Relaxed structures from a DFT study of a neutral As atom on Si's site in H-covered Si(001)-2×1, strained by −3.0% in its plane

They can include metastable forms and reference structures, such as a clean host or a free molecule. Learned potentials proposed many of the starting structures, and made any amorphous part.

A slab (AsH48Si223), relaxed in r2SCAN+rVV10 with the first 64 atoms held:
272
Lattice="14.9135 0 0 0 14.9135 0 0 0 32.5" pbc="T T F"
H 1.111 1.864 6
H 2.618 1.864 6
H 4.839 1.864 6
H 6.346 1.864 6
H 8.568 1.864 6
H 10.074 1.864 6
H 12.296 1.864 6
H 13.803 1.864 6
H 1.111 5.593 6
H 2.618 5.593 6
H 4.839 5.593 6
H 6.346 5.593 6
H 8.568 5.593 6
H 10.074 5.593 6
H 12.296 5.593 6
H 13.803 5.593 6
H 1.111 9.321 6
H 2.618 9.321 6
H 4.839 9.321 6
H 6.346 9.321 6
H 8.568 9.321 6
H 10.074 9.321 6
H 12.296 9.321 6
H 13.803 9.321 6
H 1.111 13.049 6
H 2.618 13.049 6
H 4.839 13.049 6
H 6.346 13.049 6
H 8.568 13.049 6
H 10.074 13.049 6
H 12.296 13.049 6
H 13.803 13.049 6
Si 0 1.864 6.993
Si 3.728 1.864 6.993
Si 7.457 1.864 6.993
Si 11.185 1.864 6.993
Si 0 5.593 6.993
Si 3.728 5.593 6.993
Si 7.457 5.593 6.993
Si 11.185 5.593 6.993
Si 0 9.321 6.993
Si 3.728 9.321 6.993
Si 7.457 9.321 6.993
Si 11.185 9.321 6.993
Si 0 13.049 6.993
Si 3.728 13.049 6.993
Si 7.457 13.049 6.993
Si 11.185 13.049 6.993
Si 0 0 8.38
Si 3.728 0 8.38
Si 7.457 0 8.38
Si 11.185 0 8.38
Si 0 3.728 8.38
Si 3.728 3.728 8.38
Si 7.457 3.728 8.38
Si 11.185 3.728 8.38
Si 0 7.457 8.38
Si 3.728 7.457 8.38
Si 7.457 7.457 8.38
Si 11.185 7.457 8.38
Si 0 11.185 8.38
Si 3.728 11.185 8.38
Si 7.457 11.185 8.38
Si 11.185 11.185 8.38
Si 1.864 -0.001 9.765
Si 5.593 0 9.77
Si 9.321 0 9.765
Si 13.049 0 9.77
Si 1.864 3.728 9.765
Si 5.593 3.728 9.77
Si 9.321 3.728 9.765
Si 13.049 3.728 9.77
Si 1.864 7.457 9.765
Si 5.593 7.457 9.77
Si 9.321 7.457 9.765
Si 13.049 7.457 9.77
Si 1.864 11.186 9.765
Si 5.593 11.185 9.77
Si 9.321 11.185 9.765
Si 13.049 11.185 9.77
Si 1.864 1.864 11.151
Si 5.593 1.864 11.161
Si 9.321 1.864 11.151
Si 13.05 1.864 11.161
Si 1.864 5.593 11.151
Si 5.592 5.593 11.161
Si 9.321 5.593 11.151
Si 13.05 5.592 11.161
Si 1.864 9.322 11.151
Si 5.592 9.321 11.161
Si 9.321 9.321 11.151
Si 13.049 9.321 11.161
Si 1.864 13.049 11.152
Si 5.593 13.049 11.162
Si 9.321 13.049 11.152
Si 13.049 13.049 11.162
Si 0.007 1.863 12.545
Si 3.723 1.863 12.545
Si 7.463 1.864 12.545
Si 11.179 1.863 12.545
Si 0.006 5.593 12.545
Si 3.722 5.592 12.546
Si 7.462 5.594 12.545
Si 11.179 5.592 12.545
Si 0.006 9.322 12.546
Si 3.722 9.322 12.545
Si 7.463 9.323 12.545
Si 11.179 9.321 12.545
Si 0.005 13.049 12.546
Si 3.723 13.049 12.546
Si 7.463 13.05 12.546
Si 11.179 13.049 12.546
Si 0.011 0 13.935
Si 3.719 -0.001 13.936
Si 7.468 0.001 13.935
Si 11.175 -0.001 13.935
Si 0.012 3.728 13.934
Si 3.717 3.727 13.934
Si 7.467 3.729 13.933
Si 11.176 3.727 13.933
Si 0.011 7.457 13.934
Si 3.717 7.457 13.934
Si 7.466 7.458 13.933
Si 11.175 7.456 13.933
Si 0.01 11.186 13.936
Si 3.718 11.185 13.935
Si 7.467 11.186 13.935
Si 11.174 11.185 13.935
Si 1.865 -0.001 15.344
Si 5.594 0 15.305
Si 13.049 -0.001 15.304
Si 1.865 3.727 15.345
Si 5.593 3.728 15.301
Si 9.321 3.726 15.341
Si 13.05 3.726 15.302
Si 1.864 7.458 15.345
Si 5.592 7.459 15.302
Si 9.321 7.459 15.341
Si 13.05 7.458 15.301
Si 1.864 11.187 15.344
Si 5.593 11.187 15.304
Si 9.321 11.187 15.345
Si 13.048 11.185 15.305
Si 9.321 14.912 15.345
Si 1.865 1.862 16.741
Si 5.591 1.866 16.686
Si 9.321 1.865 16.742
Si 13.052 1.863 16.686
Si 1.864 5.593 16.741
Si 5.587 5.594 16.68
Si 9.321 5.593 16.736
Si 13.055 5.591 16.68
Si 1.864 9.323 16.741
Si 5.59 9.322 16.686
Si 9.321 9.321 16.742
Si 13.051 9.319 16.686
Si 1.864 13.049 16.743
Si 5.592 13.05 16.688
Si 9.321 13.049 16.746
Si 13.05 13.049 16.688
Si 3.757 1.863 18.105
Si 7.429 1.856 18.104
Si 11.214 1.858 18.103
Si 14.886 1.858 18.104
Si 3.757 5.595 18.104
Si 7.426 5.591 18.093
Si 11.216 5.594 18.093
Si 14.885 5.59 18.104
Si 3.756 9.327 18.104
Si 7.428 9.327 18.103
Si 11.213 9.329 18.104
Si 14.885 9.322 18.104
Si 7.427 13.048 18.106
Si 14.884 13.047 18.105
Si 3.758 13.052 18.105
Si 11.215 13.051 18.107
Si 3.772 0.001 19.496
Si 11.235 0.001 19.499
Si 3.768 3.73 19.491
Si 7.392 3.731 19.484
Si 11.253 3.734 19.483
Si 14.876 3.724 19.49
Si 3.766 7.461 19.49
Si 7.389 7.452 19.482
Si 11.25 7.455 19.484
Si 14.874 7.455 19.49
Si 3.771 11.189 19.496
Si 7.407 11.185 19.499
Si 11.233 11.188 19.499
Si 14.87 11.184 19.496
Si 7.409 14.911 19.499
Si 14.871 14.909 19.496
Si 9.324 3.667 20.749
Si 9.318 7.519 20.749
Si 1.865 3.727 20.803
Si 1.863 7.458 20.803
Si 1.864 11.187 20.801
Si 9.32 11.188 20.796
Si 1.864 14.912 20.801
Si 9.321 14.912 20.796
Si 5.583 3.718 20.967
Si 13.06 3.717 20.967
Si 5.582 7.468 20.967
Si 13.059 7.467 20.967
Si 5.588 11.19 20.972
Si 13.053 11.189 20.972
Si 5.589 14.91 20.972
Si 13.054 14.908 20.972
As 9.321 5.593 22.125
Si 1.865 1.862 22.16
Si 9.323 1.854 22.178
Si 1.864 5.593 22.161
Si 1.864 9.323 22.16
Si 9.319 9.331 22.178
Si 1.864 13.049 22.163
Si 9.321 13.05 22.168
Si 5.583 1.86 22.392
Si 13.061 1.858 22.392
Si 5.576 5.594 22.366
Si 13.066 5.592 22.366
Si 5.581 9.327 22.392
Si 13.059 9.326 22.392
Si 13.054 13.049 22.397
Si 5.588 13.05 22.397
Si 11.108 1.85 23.674
Si 0.098 1.863 23.677
Si 3.631 1.86 23.677
Si 7.538 1.855 23.673
Si 0.092 5.594 23.681
Si 3.636 5.591 23.682
Si 7.517 5.596 23.679
Si 11.125 5.589 23.679
Si 0.097 9.325 23.677
Si 3.63 9.322 23.677
Si 7.534 9.336 23.674
Si 11.104 9.33 23.672
Si 3.634 13.048 23.677
Si 11.097 13.046 23.676
Si 0.095 13.051 23.677
Si 7.545 13.053 23.676
Si 0.668 0 24.945
Si 8.127 -0.001 24.946
Si 0.667 3.728 24.943
Si 3.061 3.724 24.943
Si 8.13 3.722 24.92
Si 10.516 3.717 24.922
Si 0.667 7.461 24.943
Si 3.061 7.458 24.943
Si 8.126 7.469 24.922
Si 10.512 7.463 24.92
Si 0.668 11.189 24.945
Si 3.06 11.185 24.945
Si 8.124 11.192 24.946
Si 10.515 11.186 24.946
Si 3.06 14.91 24.945
Si 10.518 14.907 24.946
H 0.084 0.005 26.319
H 3.644 -0.001 26.319
H 7.543 0.013 26.32
H 11.1 0.002 26.32
H 0.087 3.731 26.318
H 3.642 3.725 26.319
H 7.547 3.791 26.292
H 11.097 3.783 26.295
H 7.545 7.402 26.295
H 11.095 7.395 26.292
H 0.087 7.46 26.319
H 3.641 7.455 26.318
H 0.084 11.186 26.319
H 3.644 11.18 26.319
H 7.542 11.183 26.321
H 11.099 11.172 26.319

A slab (AsH48Si223), relaxed in r2SCAN+rVV10 with the first 64 atoms held:
272
Lattice="14.9135 0 0 0 14.9135 0 0 0 32.5" pbc="T T F"
H 1.111 1.864 6
H 2.618 1.864 6
H 4.839 1.864 6
H 6.346 1.864 6
H 8.568 1.864 6
H 10.074 1.864 6
H 12.296 1.864 6
H 13.803 1.864 6
H 1.111 5.593 6
H 2.618 5.593 6
H 4.839 5.593 6
H 6.346 5.593 6
H 8.568 5.593 6
H 10.074 5.593 6
H 12.296 5.593 6
H 13.803 5.593 6
H 1.111 9.321 6
H 2.618 9.321 6
H 4.839 9.321 6
H 6.346 9.321 6
H 8.568 9.321 6
H 10.074 9.321 6
H 12.296 9.321 6
H 13.803 9.321 6
H 1.111 13.049 6
H 2.618 13.049 6
H 4.839 13.049 6
H 6.346 13.049 6
H 8.568 13.049 6
H 10.074 13.049 6
H 12.296 13.049 6
H 13.803 13.049 6
Si 0 1.864 6.993
Si 3.728 1.864 6.993
Si 7.457 1.864 6.993
Si 11.185 1.864 6.993
Si 0 5.593 6.993
Si 3.728 5.593 6.993
Si 7.457 5.593 6.993
Si 11.185 5.593 6.993
Si 0 9.321 6.993
Si 3.728 9.321 6.993
Si 7.457 9.321 6.993
Si 11.185 9.321 6.993
Si 0 13.049 6.993
Si 3.728 13.049 6.993
Si 7.457 13.049 6.993
Si 11.185 13.049 6.993
Si 0 0 8.38
Si 3.728 0 8.38
Si 7.457 0 8.38
Si 11.185 0 8.38
Si 0 3.728 8.38
Si 3.728 3.728 8.38
Si 7.457 3.728 8.38
Si 11.185 3.728 8.38
Si 0 7.457 8.38
Si 3.728 7.457 8.38
Si 7.457 7.457 8.38
Si 11.185 7.457 8.38
Si 0 11.185 8.38
Si 3.728 11.185 8.38
Si 7.457 11.185 8.38
Si 11.185 11.185 8.38
Si 1.864 0 9.764
Si 5.593 0 9.77
Si 9.321 0 9.764
Si 13.049 0 9.77
Si 1.864 3.728 9.765
Si 5.593 3.728 9.77
Si 9.321 3.728 9.765
Si 13.049 3.728 9.77
Si 1.864 7.457 9.765
Si 5.593 7.457 9.77
Si 9.321 7.457 9.765
Si 13.049 7.457 9.771
Si 1.864 11.186 9.765
Si 5.593 11.186 9.77
Si 9.321 11.185 9.765
Si 13.049 11.185 9.77
Si 1.864 1.864 11.151
Si 5.593 1.864 11.162
Si 9.322 1.864 11.151
Si 13.05 1.864 11.162
Si 1.864 5.593 11.151
Si 5.593 5.592 11.161
Si 9.322 5.592 11.151
Si 13.049 5.593 11.162
Si 1.863 9.321 11.151
Si 5.592 9.321 11.161
Si 9.322 9.321 11.151
Si 13.049 9.321 11.162
Si 1.863 13.05 11.151
Si 5.592 13.05 11.162
Si 9.322 13.049 11.151
Si 13.049 13.049 11.162
Si 0.006 1.865 12.547
Si 3.722 1.863 12.545
Si 7.464 1.863 12.545
Si 11.18 1.863 12.546
Si 0.006 5.593 12.546
Si 3.722 5.591 12.544
Si 7.464 5.592 12.545
Si 11.179 5.592 12.546
Si 0.006 9.322 12.546
Si 3.722 9.322 12.544
Si 7.463 9.322 12.544
Si 11.179 9.32 12.546
Si 11.179 13.048 12.547
Si 0.006 13.05 12.546
Si 3.721 13.05 12.545
Si 7.463 13.051 12.545
Si 0.01 0.001 13.934
Si 3.717 0 13.935
Si 7.469 0 13.935
Si 11.175 -0.001 13.934
Si 0.012 3.73 13.936
Si 3.717 3.727 13.932
Si 7.471 3.728 13.933
Si 11.176 3.728 13.935
Si 0.01 7.457 13.935
Si 3.716 7.456 13.931
Si 7.47 7.457 13.931
Si 11.175 7.456 13.935
Si 0.01 11.186 13.935
Si 3.715 11.186 13.933
Si 7.469 11.187 13.932
Si 11.174 11.184 13.936
Si 1.863 0.001 15.345
Si 5.592 0 15.301
Si 9.322 -0.001 15.345
Si 13.049 0 15.303
Si 1.866 3.727 15.346
Si 5.593 3.722 15.297
Si 9.322 3.726 15.346
Si 13.05 3.727 15.304
Si 1.865 7.457 15.345
Si 5.593 7.457 15.297
Si 9.32 7.456 15.345
Si 13.049 7.457 15.305
Si 1.863 11.188 15.346
Si 5.592 11.191 15.297
Si 9.319 11.186 15.346
Si 13.049 11.186 15.304
Si 1.862 1.864 16.745
Si 5.593 1.863 16.686
Si 9.324 1.862 16.745
Si 13.05 1.863 16.686
Si 1.86 5.595 16.745
Si 5.593 5.59 16.674
Si 9.328 5.593 16.744
Si 13.05 5.592 16.685
Si 1.857 9.321 16.744
Si 5.592 9.323 16.674
Si 9.325 9.319 16.745
Si 13.049 9.322 16.685
Si 9.323 13.05 16.746
Si 1.861 13.052 16.745
Si 5.592 13.051 16.685
Si 13.049 13.05 16.686
Si 3.758 1.863 18.102
Si 7.428 1.857 18.102
Si 11.218 1.863 18.107
Si 14.882 1.861 18.107
Si 3.766 5.576 18.097
Si 7.422 5.568 18.093
Si 11.218 5.59 18.108
Si 14.882 5.588 18.108
Si 3.763 9.345 18.093
Si 7.42 9.338 18.096
Si 11.217 9.325 18.108
Si 14.881 9.324 18.108
Si 3.757 13.057 18.102
Si 7.426 13.051 18.102
Si 11.217 13.053 18.107
Si 14.881 13.051 18.107
Si 3.719 7.462 19.449
Si 7.467 7.451 19.448
Si 3.772 0.003 19.497
Si 11.234 0.001 19.499
Si 14.865 -0.001 19.499
Si 3.767 3.723 19.497
Si 7.42 3.717 19.496
Si 11.236 3.727 19.497
Si 14.865 3.725 19.497
Si 11.234 7.458 19.491
Si 14.865 7.456 19.491
Si 3.765 11.197 19.496
Si 7.418 11.191 19.496
Si 11.234 11.189 19.497
Si 14.863 11.187 19.497
Si 7.413 14.911 19.497
Si 1.862 0.001 20.799
Si 9.323 -0.001 20.799
Si 1.859 3.723 20.799
Si 9.327 3.721 20.799
Si 1.854 7.459 20.812
Si 9.332 7.455 20.812
Si 1.858 11.193 20.799
Si 9.325 11.191 20.799
Si 5.593 0 20.968
Si 13.049 0 20.979
Si 5.594 3.717 20.958
Si 13.05 3.726 20.978
As 5.593 7.457 20.965
Si 13.05 7.457 20.978
Si 5.591 11.197 20.958
Si 13.049 11.188 20.978
Si 1.863 1.862 22.162
Si 9.323 1.86 22.162
Si 1.858 5.587 22.156
Si 9.329 5.584 22.158
Si 1.856 9.33 22.158
Si 9.327 9.326 22.156
Si 1.862 13.054 22.162
Si 9.322 13.051 22.162
Si 5.594 1.862 22.399
Si 13.05 1.864 22.4
Si 5.595 5.542 22.426
Si 13.05 5.591 22.396
Si 13.048 9.323 22.396
Si 5.59 9.372 22.426
Si 13.049 13.05 22.4
Si 5.592 13.052 22.399
Si 0.095 1.867 23.678
Si 3.636 1.86 23.672
Si 7.551 1.861 23.672
Si 11.092 1.86 23.677
Si 0.093 5.595 23.676
Si 3.621 5.599 23.673
Si 7.567 5.598 23.675
Si 11.095 5.589 23.678
Si 0.09 9.325 23.678
Si 3.618 9.316 23.675
Si 7.564 9.315 23.673
Si 11.092 9.319 23.675
Si 11.091 13.047 23.678
Si 0.093 13.053 23.678
Si 3.634 13.052 23.672
Si 7.549 13.053 23.672
Si 0.669 0.003 24.945
Si 3.061 0 24.944
Si 8.124 0 24.944
Si 0.675 3.732 24.941
Si 3.068 3.724 24.937
Si 8.12 3.724 24.939
Si 10.514 3.725 24.942
Si 0.666 7.46 24.942
Si 3.058 7.457 24.949
Si 8.127 7.457 24.949
Si 10.519 7.454 24.942
Si 0.671 11.189 24.943
Si 3.065 11.19 24.939
Si 8.117 11.189 24.937
Si 10.51 11.182 24.941
Si 10.516 14.911 24.945
H 0.089 0.005 26.32
H 3.649 -0.001 26.316
H 7.536 0.002 26.316
H 0.101 3.741 26.319
H 3.66 3.741 26.307
H 7.529 3.742 26.309
H 11.089 3.73 26.32
H 0.088 7.46 26.318
H 3.654 7.456 26.317
H 7.531 7.459 26.317
H 11.096 7.455 26.318
H 0.097 11.184 26.32
H 3.656 11.172 26.309
H 7.526 11.172 26.307
H 11.084 11.172 26.319
H 11.096 14.909 26.32

A slab (AsH48Si223), relaxed in r2SCAN+rVV10 with the first 64 atoms held:
272
Lattice="14.9135 0 0 0 14.9135 0 0 0 32.5" pbc="T T F"
H 1.111 1.864 6
H 2.618 1.864 6
H 4.839 1.864 6
H 6.346 1.864 6
H 8.568 1.864 6
H 10.074 1.864 6
H 12.296 1.864 6
H 13.803 1.864 6
H 1.111 5.593 6
H 2.618 5.593 6
H 4.839 5.593 6
H 6.346 5.593 6
H 8.568 5.593 6
H 10.074 5.593 6
H 12.296 5.593 6
H 13.803 5.593 6
H 1.111 9.321 6
H 2.618 9.321 6
H 4.839 9.321 6
H 6.346 9.321 6
H 8.568 9.321 6
H 10.074 9.321 6
H 12.296 9.321 6
H 13.803 9.321 6
H 1.111 13.049 6
H 2.618 13.049 6
H 4.839 13.049 6
H 6.346 13.049 6
H 8.568 13.049 6
H 10.074 13.049 6
H 12.296 13.049 6
H 13.803 13.049 6
Si 0 1.864 6.993
Si 3.728 1.864 6.993
Si 7.457 1.864 6.993
Si 11.185 1.864 6.993
Si 0 5.593 6.993
Si 3.728 5.593 6.993
Si 7.457 5.593 6.993
Si 11.185 5.593 6.993
Si 0 9.321 6.993
Si 3.728 9.321 6.993
Si 7.457 9.321 6.993
Si 11.185 9.321 6.993
Si 0 13.049 6.993
Si 3.728 13.049 6.993
Si 7.457 13.049 6.993
Si 11.185 13.049 6.993
Si 0 0 8.38
Si 3.728 0 8.38
Si 7.457 0 8.38
Si 11.185 0 8.38
Si 0 3.728 8.38
Si 3.728 3.728 8.38
Si 7.457 3.728 8.38
Si 11.185 3.728 8.38
Si 0 7.457 8.38
Si 3.728 7.457 8.38
Si 7.457 7.457 8.38
Si 11.185 7.457 8.38
Si 0 11.185 8.38
Si 3.728 11.185 8.38
Si 7.457 11.185 8.38
Si 11.185 11.185 8.38
Si 1.864 0 9.765
Si 5.592 0 9.77
Si 9.321 0 9.765
Si 13.05 0 9.77
Si 1.864 3.728 9.765
Si 5.593 3.728 9.77
Si 9.321 3.728 9.765
Si 13.049 3.728 9.77
Si 1.864 7.457 9.765
Si 5.593 7.457 9.77
Si 9.321 7.457 9.765
Si 13.049 7.457 9.77
Si 1.864 11.185 9.765
Si 5.593 11.186 9.77
Si 9.321 11.186 9.765
Si 13.049 11.185 9.77
Si 1.865 1.865 11.152
Si 5.592 1.865 11.162
Si 9.321 1.864 11.151
Si 13.05 1.864 11.161
Si 1.864 5.593 11.152
Si 5.592 5.593 11.161
Si 9.321 5.592 11.151
Si 13.05 5.592 11.161
Si 1.864 9.321 11.152
Si 5.592 9.321 11.161
Si 9.321 9.321 11.151
Si 13.05 9.321 11.161
Si 1.864 13.049 11.152
Si 9.321 13.05 11.151
Si 13.05 13.049 11.162
Si 5.592 13.05 11.161
Si 0.006 1.864 12.546
Si 3.723 1.865 12.547
Si 7.463 1.864 12.545
Si 11.18 1.863 12.545
Si 0.006 5.592 12.546
Si 3.723 5.592 12.546
Si 7.463 5.593 12.544
Si 11.179 5.591 12.544
Si 0.006 9.321 12.546
Si 3.723 9.321 12.546
Si 7.463 9.323 12.544
Si 11.179 9.321 12.544
Si 0.006 13.049 12.547
Si 3.722 13.049 12.546
Si 11.179 13.049 12.545
Si 7.462 13.051 12.545
Si 0.012 0 13.934
Si 3.717 0 13.934
Si 7.467 0.001 13.934
Si 11.175 -0.001 13.934
Si 0.011 3.729 13.935
Si 3.719 3.729 13.936
Si 7.468 3.729 13.933
Si 11.176 3.727 13.933
Si 0.012 7.457 13.934
Si 3.717 7.457 13.934
Si 7.466 7.458 13.931
Si 11.176 7.456 13.931
Si 0.01 11.184 13.936
Si 3.717 11.185 13.935
Si 7.466 11.187 13.933
Si 11.174 11.185 13.933
Si 1.864 0 15.345
Si 5.592 0.001 15.302
Si 9.321 0 15.344
Si 13.05 -0.001 15.302
Si 1.865 3.727 15.345
Si 5.595 3.728 15.305
Si 9.322 3.723 15.342
Si 13.049 3.726 15.304
Si 1.864 7.457 15.346
Si 5.593 7.457 15.302
Si 9.321 7.457 15.339
Si 13.049 7.456 15.302
Si 1.864 11.187 15.345
Si 5.593 11.187 15.304
Si 9.32 11.19 15.342
Si 13.047 11.186 15.305
Si 1.865 1.863 16.744
Si 5.591 1.864 16.686
Si 9.321 1.863 16.745
Si 13.052 1.862 16.686
Si 1.865 5.591 16.742
Si 5.589 5.596 16.686
Si 9.322 5.592 16.735
Si 13.056 5.594 16.685
Si 1.863 9.322 16.742
Si 5.586 9.32 16.685
Si 9.32 9.322 16.735
Si 13.053 9.318 16.686
Si 1.864 13.05 16.744
Si 5.59 13.052 16.686
Si 9.32 13.051 16.745
Si 13.051 13.05 16.686
Si 3.758 1.864 18.105
Si 7.426 1.858 18.102
Si 11.217 1.86 18.102
Si 14.885 1.86 18.105
Si 3.758 5.591 18.106
Si 7.433 5.575 18.098
Si 11.212 5.576 18.097
Si 14.886 5.586 18.106
Si 3.756 9.327 18.106
Si 7.43 9.338 18.097
Si 11.209 9.339 18.098
Si 14.885 9.322 18.106
Si 14.884 13.049 18.105
Si 3.757 13.054 18.105
Si 7.425 13.054 18.102
Si 11.216 13.056 18.102
Si 3.772 0.002 19.497
Si 7.409 -0.001 19.499
Si 11.233 0.001 19.499
Si 3.771 3.728 19.495
Si 7.401 3.719 19.496
Si 11.242 3.722 19.495
Si 14.873 3.723 19.495
Si 3.77 7.459 19.488
Si 7.354 7.457 19.46
Si 11.288 7.457 19.46
Si 14.872 7.454 19.488
Si 3.769 11.191 19.496
Si 7.4 11.192 19.495
Si 11.24 11.195 19.495
Si 14.871 11.186 19.495
Si 14.87 14.911 19.497
Si 1.864 0 20.801
Si 9.321 0 20.797
Si 1.865 3.726 20.803
Si 9.322 3.716 20.778
Si 1.864 7.457 20.806
As 9.321 7.457 20.792
Si 1.863 11.188 20.803
Si 9.32 11.198 20.778
Si 5.59 0.001 20.972
Si 13.052 0 20.972
Si 5.586 3.723 20.973
Si 13.057 3.722 20.973
Si 5.578 7.458 20.986
Si 13.064 7.455 20.985
Si 5.585 11.192 20.973
Si 13.055 11.191 20.973
Si 1.865 1.863 22.162
Si 9.321 1.865 22.167
Si 9.323 5.545 22.184
Si 1.866 5.59 22.161
Si 1.863 9.323 22.161
Si 9.319 9.369 22.183
Si 9.32 13.049 22.167
Si 1.863 13.051 22.162
Si 5.588 1.862 22.396
Si 13.055 1.86 22.396
Si 5.579 5.586 22.39
Si 13.064 5.585 22.391
Si 5.578 9.329 22.392
Si 13.063 9.327 22.39
Si 5.587 13.053 22.396
Si 13.054 13.052 22.396
Si 0.096 1.864 23.676
Si 3.634 1.861 23.676
Si 7.545 1.865 23.673
Si 11.098 1.86 23.672
Si 0.1 5.593 23.68
Si 3.631 5.591 23.68
Si 7.532 5.604 23.668
Si 11.112 5.598 23.67
Si 0.098 9.323 23.68
Si 3.628 9.321 23.68
Si 7.53 9.316 23.67
Si 11.109 9.31 23.667
Si 3.632 13.049 23.676
Si 11.097 13.049 23.673
Si 0.094 13.053 23.676
Si 7.544 13.054 23.673
Si 0.668 0.002 24.945
Si 8.125 0.002 24.942
Si 0.67 3.727 24.944
Si 3.062 3.724 24.944
Si 8.125 3.734 24.926
Si 10.517 3.729 24.926
Si 0.668 7.458 24.945
Si 3.061 7.456 24.945
Si 8.126 7.459 24.936
Si 10.516 7.455 24.936
Si 0.666 11.19 24.944
Si 3.059 11.187 24.944
Si 8.125 11.185 24.927
Si 10.517 11.179 24.925
Si 3.06 14.912 24.944
Si 10.517 14.912 24.941
H 0.084 0.004 26.318
H 7.542 0.003 26.316
H 0.086 3.732 26.318
H 3.646 3.726 26.318
H 7.546 3.77 26.3
H 11.096 3.76 26.302
H 0.084 7.459 26.319
H 3.644 7.456 26.319
H 7.54 7.46 26.308
H 11.102 7.455 26.308
H 11.096 11.142 26.3
H 0.083 11.187 26.318
H 3.642 11.182 26.318
H 7.546 11.153 26.302
H 3.644 14.91 26.318
H 11.1 14.911 26.315
